Relaxed surfaces of InTa3 (Pm-3n)

Miller indices refer to the conventional cell with roughly a = 5.3 Å. A slab's termination, or an adsorbate's site, needn't be the most stable one. Unless it was free, the lattice is the bulk crystal's, which may come from another functional.

A (211) slab (8 In and 24 Ta atoms), relaxed in r2SCAN:
32
Lattice="7.4929 0 0 0 9.1768 0 0 0 22.4705" pbc="T T F"
Ta 1.078 2.582 7.744
Ta 6.415 7.171 7.744
In 3.794 1.364 7.798
In 3.699 5.952 7.798
Ta 5.843 3.558 8.069
Ta 1.65 8.146 8.069
Ta 6.759 0.806 8.666
Ta 0.734 5.394 8.666
Ta 2.79 3.778 9.542
Ta 4.703 8.366 9.542
Ta 1.836 0.776 10.019
Ta 5.656 5.364 10.019
In 0.044 3.089 10.358
In 7.449 7.678 10.358
Ta 4.757 2.269 10.56
Ta 2.736 6.858 10.56
Ta 6.483 0.79 11.91
Ta 1.01 5.378 11.91
In 3.79 4.558 12.112
In 3.703 9.146 12.112
Ta 1.91 2.283 12.451
Ta 5.583 6.871 12.451
Ta 6.537 3.87 12.928
Ta 0.956 8.458 12.928
Ta 4.481 2.253 13.804
Ta 3.012 6.841 13.804
Ta 2.096 4.09 14.401
Ta 5.396 8.678 14.401
Ta 2.668 0.477 14.727
In 7.445 1.695 14.673
Ta 4.825 5.065 14.727
In 0.048 6.284 14.673

A (211) slab with H added as an adsorbate (1 H, 8 In and 24 Ta atoms), relaxed in r2SCAN with the first 16 atoms held:
33
Lattice="7.4929 0 0 0 9.1768 0 0 0 22.4705" pbc="T T F"
In 3.794 1.364 6.548
Ta 1.078 2.582 6.494
In 3.699 5.952 6.548
Ta 6.415 7.171 6.494
Ta 5.843 3.558 6.819
Ta 1.65 8.146 6.819
Ta 6.759 0.806 7.416
Ta 0.734 5.394 7.416
Ta 2.79 3.778 8.292
Ta 4.703 8.366 8.292
Ta 1.836 0.776 8.769
Ta 5.656 5.364 8.769
In 0.044 3.089 9.108
In 7.449 7.678 9.108
Ta 4.757 2.269 9.31
Ta 2.736 6.858 9.31
Ta 6.486 0.784 10.656
Ta 1.015 5.378 10.654
In 3.788 4.566 10.857
In 3.7 9.143 10.869
Ta 1.915 2.292 11.187
Ta 5.581 6.874 11.208
Ta 6.524 3.896 11.652
Ta 0.962 8.445 11.697
Ta 4.5 2.265 12.531
Ta 3.011 6.819 12.566
Ta 2.097 4.095 13.146
Ta 5.443 8.705 13.14
In 7.427 1.723 13.405
In 0.036 6.278 13.429
Ta 2.621 0.597 13.453
Ta 4.823 5.029 13.484
H 3.676 8.16 13.981

A (211) slab with H added as an adsorbate (1 H, 8 In and 24 Ta atoms), relaxed in r2SCAN with the first 16 atoms held:
33
Lattice="7.4929 0 0 0 9.1768 0 0 0 22.4705" pbc="T T F"
In 3.794 1.364 6.548
Ta 1.078 2.582 6.494
In 3.699 5.952 6.548
Ta 6.415 7.171 6.494
Ta 5.843 3.558 6.819
Ta 1.65 8.146 6.819
Ta 6.759 0.806 7.416
Ta 0.734 5.394 7.416
Ta 2.79 3.778 8.292
Ta 4.703 8.366 8.292
Ta 1.836 0.776 8.769
Ta 5.656 5.364 8.769
In 0.044 3.089 9.108
In 7.449 7.678 9.108
Ta 4.757 2.269 9.31
Ta 2.736 6.858 9.31
Ta 0.99 5.401 10.607
Ta 6.496 0.768 10.652
In 3.76 4.563 10.883
In 3.701 9.141 10.885
Ta 1.895 2.293 11.173
Ta 5.596 6.859 11.235
Ta 6.551 3.863 11.651
Ta 0.958 8.45 11.719
Ta 4.556 2.262 12.496
Ta 2.997 6.848 12.582
Ta 5.42 8.67 13.167
Ta 2.231 3.847 13.299
In 7.427 1.67 13.372
In 0.149 6.173 13.414
Ta 2.705 0.63 13.51
Ta 4.857 5.119 13.452
H 2.43 2.338 14.515

A (100) slab (8 In and 24 Ta atoms), relaxed in r2SCAN:
32
Lattice="7.4929 0 0 0 7.4929 0 0 0 25.4965" pbc="T T F"
Ta 1.873 1.873 7.624
In 3.837 3.837 8.509
In 7.402 7.402 8.509
Ta 4.562 1.023 8.977
Ta 6.678 2.724 8.977
Ta 1.023 4.562 8.977
Ta 2.724 6.678 8.977
Ta 5.62 5.62 9.989
Ta 1.873 1.873 10.109
Ta 6.54 0.929 11.329
Ta 4.699 2.818 11.329
Ta 2.818 4.699 11.329
Ta 0.929 6.54 11.329
In 7.485 3.754 11.552
In 3.754 7.485 11.552
Ta 5.62 5.62 12.693
Ta 1.873 1.873 12.804
In 0.008 0.008 13.945
In 3.738 3.738 13.945
Ta 4.675 0.952 14.168
Ta 6.564 2.794 14.168
Ta 0.952 4.675 14.168
Ta 2.794 6.564 14.168
Ta 5.62 5.62 15.388
Ta 1.873 1.873 15.507
Ta 6.47 0.815 16.519
Ta 4.769 2.931 16.519
Ta 2.931 4.769 16.519
Ta 0.815 6.47 16.519
In 3.656 0.09 16.987
In 0.09 3.656 16.987
Ta 5.62 5.62 17.873

A (100) slab with H added as an adsorbate (1 H, 8 In and 24 Ta atoms), relaxed in r2SCAN with the first 17 atoms held:
33
Lattice="7.4929 0 0 0 7.4929 0 0 0 25.4965" pbc="T T F"
Ta 1.873 1.873 6.374
In 3.837 3.837 7.259
In 7.402 7.402 7.259
Ta 4.562 1.023 7.727
Ta 6.678 2.724 7.727
Ta 1.023 4.562 7.727
Ta 2.724 6.678 7.727
Ta 5.62 5.62 8.739
Ta 1.873 1.873 8.859
Ta 6.54 0.929 10.079
Ta 4.699 2.818 10.079
Ta 2.818 4.699 10.079
Ta 0.929 6.54 10.079
In 7.485 3.754 10.302
In 3.754 7.485 10.302
Ta 5.62 5.62 11.443
Ta 1.873 1.873 11.554
In 0.014 0.014 12.68
In 3.747 3.747 12.721
Ta 4.709 0.969 12.858
Ta 0.969 4.709 12.858
Ta 6.601 2.812 12.973
Ta 2.812 6.601 12.973
Ta 5.657 5.656 14.13
Ta 1.851 1.851 14.251
Ta 6.547 0.882 15.258
Ta 4.832 2.958 15.301
Ta 2.958 4.831 15.301
Ta 0.882 6.546 15.257
In 3.728 0.152 15.734
In 0.152 3.727 15.735
Ta 5.571 5.571 16.615
H 4.175 4.174 16.829

A (100) slab with H added as an adsorbate (1 H, 8 In and 24 Ta atoms), relaxed in r2SCAN with the first 17 atoms held:
33
Lattice="7.4929 0 0 0 7.4929 0 0 0 25.4965" pbc="T T F"
Ta 1.873 1.873 6.374
In 3.837 3.837 7.259
In 7.402 7.402 7.259
Ta 4.562 1.023 7.727
Ta 6.678 2.724 7.727
Ta 1.023 4.562 7.727
Ta 2.724 6.678 7.727
Ta 5.62 5.62 8.739
Ta 1.873 1.873 8.859
Ta 6.54 0.929 10.079
Ta 4.699 2.818 10.079
Ta 2.818 4.699 10.079
Ta 0.929 6.54 10.079
In 7.485 3.754 10.302
In 3.754 7.485 10.302
Ta 5.62 5.62 11.443
Ta 1.873 1.873 11.554
In 3.751 3.751 12.704
In 7.491 7.491 12.662
Ta 4.716 0.949 12.871
Ta 6.614 2.79 12.942
Ta 0.949 4.716 12.871
Ta 2.79 6.614 12.942
Ta 5.654 5.654 14.181
Ta 1.801 1.801 14.294
Ta 6.546 0.884 15.226
Ta 0.884 6.546 15.226
Ta 4.771 2.897 15.274
Ta 2.897 4.771 15.274
In 3.74 0.053 15.712
H 2.827 2.827 15.652
In 0.053 3.74 15.712
Ta 5.224 5.224 16.676

A (210) slab (16 In and 48 Ta atoms), relaxed in r2SCAN:
64
Lattice="10.5965 0 0 0 11.8473 0 0 0 24.3778" pbc="T T F"
In 0 11.731 7.412
In 2.663 3.339 8.217
In 7.933 3.339 8.217
Ta 0 4.747 8.29
Ta 5.298 4.739 8.259
Ta 2.652 6.269 8.729
Ta 7.944 6.269 8.729
Ta 2.579 0.365 8.769
Ta 8.018 0.365 8.769
Ta 1.352 9.577 8.945
Ta 3.902 9.596 8.941
Ta 6.695 9.596 8.941
Ta 9.244 9.577 8.945
Ta 0 2.308 9.173
Ta 5.298 2.398 9.269
In 5.298 7.163 9.741
In 0 7.156 9.799
Ta 5.298 11.799 10.204
Ta 0 0.001 10.418
Ta 1.348 4.704 10.729
Ta 9.248 4.704 10.729
Ta 3.966 4.698 10.778
Ta 6.63 4.698 10.778
Ta 2.659 1.889 10.925
Ta 7.937 1.889 10.925
Ta 2.662 7.781 10.918
Ta 7.934 7.781 10.918
In 2.655 10.779 11.269
In 7.942 10.779 11.269
Ta 5.298 9.52 11.595
Ta 0 9.476 11.651
In 5.298 2.321 12.2
In 0 2.418 12.178
Ta 5.298 7.11 12.727
Ta 0 7.066 12.783
In 2.643 5.807 13.109
In 7.953 5.807 13.109
Ta 2.639 2.85 13.453
Ta 7.957 2.85 13.453
Ta 2.636 8.805 13.46
Ta 7.961 8.805 13.46
Ta 1.332 0.041 13.6
Ta 3.95 0.035 13.649
Ta 6.646 0.035 13.649
Ta 9.265 0.041 13.6
Ta 5.298 4.738 13.959
Ta 0 4.787 14.174
In 0 9.423 14.637
In 5.298 9.43 14.579
Ta 0 2.34 15.108
Ta 5.298 2.431 15.204
Ta 1.396 6.99 15.437
Ta 3.946 7.009 15.433
Ta 6.65 7.009 15.433
Ta 9.2 6.99 15.437
Ta 2.72 4.374 15.609
Ta 7.877 4.374 15.609
Ta 2.646 10.317 15.648
Ta 7.951 10.317 15.648
Ta 0 0 16.119
Ta 5.298 11.839 16.088
In 2.635 1.4 16.16
In 7.961 1.4 16.16
In 5.298 4.856 16.966

A (210) slab with H added as an adsorbate (1 H, 16 In and 48 Ta atoms), relaxed in r2SCAN with the first 33 atoms held:
65
Lattice="10.5965 0 0 0 11.8473 0 0 0 24.3778" pbc="T T F"
In 0 11.731 6.162
In 2.663 3.339 6.967
In 7.933 3.339 6.967
Ta 0 4.747 7.04
Ta 5.298 4.739 7.009
Ta 2.579 0.365 7.519
Ta 8.018 0.365 7.519
Ta 2.652 6.269 7.479
Ta 7.944 6.269 7.479
Ta 1.352 9.577 7.695
Ta 3.902 9.596 7.691
Ta 6.695 9.596 7.691
Ta 9.244 9.577 7.695
Ta 0 2.308 7.923
Ta 5.298 2.398 8.019
In 0 7.156 8.549
In 5.298 7.163 8.491
Ta 5.298 11.799 8.954
Ta 0 0.001 9.168
Ta 1.348 4.704 9.479
Ta 3.966 4.698 9.528
Ta 6.63 4.698 9.528
Ta 9.248 4.704 9.479
Ta 2.659 1.889 9.675
Ta 7.937 1.889 9.675
Ta 2.662 7.781 9.668
Ta 7.934 7.781 9.668
In 2.655 10.779 10.019
In 7.942 10.779 10.019
Ta 5.298 9.52 10.345
Ta 0 9.476 10.401
In 0 2.418 10.928
In 5.298 2.321 10.95
Ta 0.001 7.068 11.507
Ta 5.298 7.114 11.499
In 2.64 5.817 11.86
In 7.957 5.817 11.859
Ta 2.632 2.855 12.196
Ta 7.965 2.855 12.196
Ta 2.633 8.809 12.216
Ta 7.964 8.81 12.216
Ta 1.336 0.034 12.352
Ta 3.951 0.043 12.393
Ta 6.645 0.043 12.393
Ta 9.261 0.034 12.351
Ta 5.299 4.745 12.699
Ta 0.001 4.766 12.852
In 5.299 9.446 13.338
In 0 9.401 13.38
Ta 0 2.351 13.866
Ta 5.298 2.445 13.955
Ta 1.327 6.904 14.229
Ta 9.27 6.903 14.229
Ta 3.936 7.033 14.159
Ta 6.665 7.033 14.16
Ta 2.736 4.367 14.35
Ta 7.862 4.366 14.349
Ta 2.64 10.34 14.394
Ta 7.958 10.341 14.393
Ta 5.298 0.009 14.836
In 2.637 1.407 14.906
In 7.959 1.408 14.906
Ta 0 11.842 14.85
In 5.299 4.883 15.702
H 0.001 7.153 15.65

A (210) slab with H added as an adsorbate (1 H, 16 In and 48 Ta atoms), relaxed in r2SCAN with the first 33 atoms held:
65
Lattice="10.5965 0 0 0 11.8473 0 0 0 24.3778" pbc="T T F"
In 0 11.731 6.162
In 2.663 3.339 6.967
In 7.933 3.339 6.967
Ta 0 4.747 7.04
Ta 5.298 4.739 7.009
Ta 2.579 0.365 7.519
Ta 8.018 0.365 7.519
Ta 2.652 6.269 7.479
Ta 7.944 6.269 7.479
Ta 1.352 9.577 7.695
Ta 3.902 9.596 7.691
Ta 6.695 9.596 7.691
Ta 9.244 9.577 7.695
Ta 0 2.308 7.923
Ta 5.298 2.398 8.019
In 0 7.156 8.549
In 5.298 7.163 8.491
Ta 5.298 11.799 8.954
Ta 0 0.001 9.168
Ta 1.348 4.704 9.479
Ta 3.966 4.698 9.528
Ta 6.63 4.698 9.528
Ta 9.248 4.704 9.479
Ta 2.659 1.889 9.675
Ta 7.937 1.889 9.675
Ta 2.662 7.781 9.668
Ta 7.934 7.781 9.668
In 2.655 10.779 10.019
In 7.942 10.779 10.019
Ta 5.298 9.52 10.345
Ta 0 9.476 10.401
In 0 2.418 10.928
In 5.298 2.321 10.95
Ta 5.297 7.096 11.477
Ta 10.589 7.062 11.545
In 2.639 5.803 11.851
In 7.943 5.825 11.884
Ta 2.64 2.849 12.2
Ta 7.961 2.856 12.219
Ta 2.632 8.799 12.209
Ta 7.952 8.828 12.186
Ta 1.325 0.032 12.349
Ta 9.268 0.044 12.346
Ta 3.953 0.025 12.398
Ta 6.64 0.023 12.399
Ta 5.28 4.727 12.717
Ta 0.008 4.76 12.893
In 5.292 9.418 13.311
In 10.591 9.433 13.358
Ta 10.575 2.339 13.865
Ta 5.304 2.415 13.954
Ta 1.35 6.965 14.159
Ta 3.951 6.983 14.162
Ta 9.179 7.083 14.231
Ta 6.654 7.052 14.255
Ta 2.697 4.369 14.355
Ta 7.882 4.377 14.364
Ta 2.639 10.317 14.391
Ta 7.936 10.203 14.453
Ta 5.31 11.808 14.839
In 2.63 1.392 14.9
In 7.954 1.359 14.904
Ta 10.574 11.827 14.858
H 7.915 8.218 15.392
In 5.298 4.847 15.706
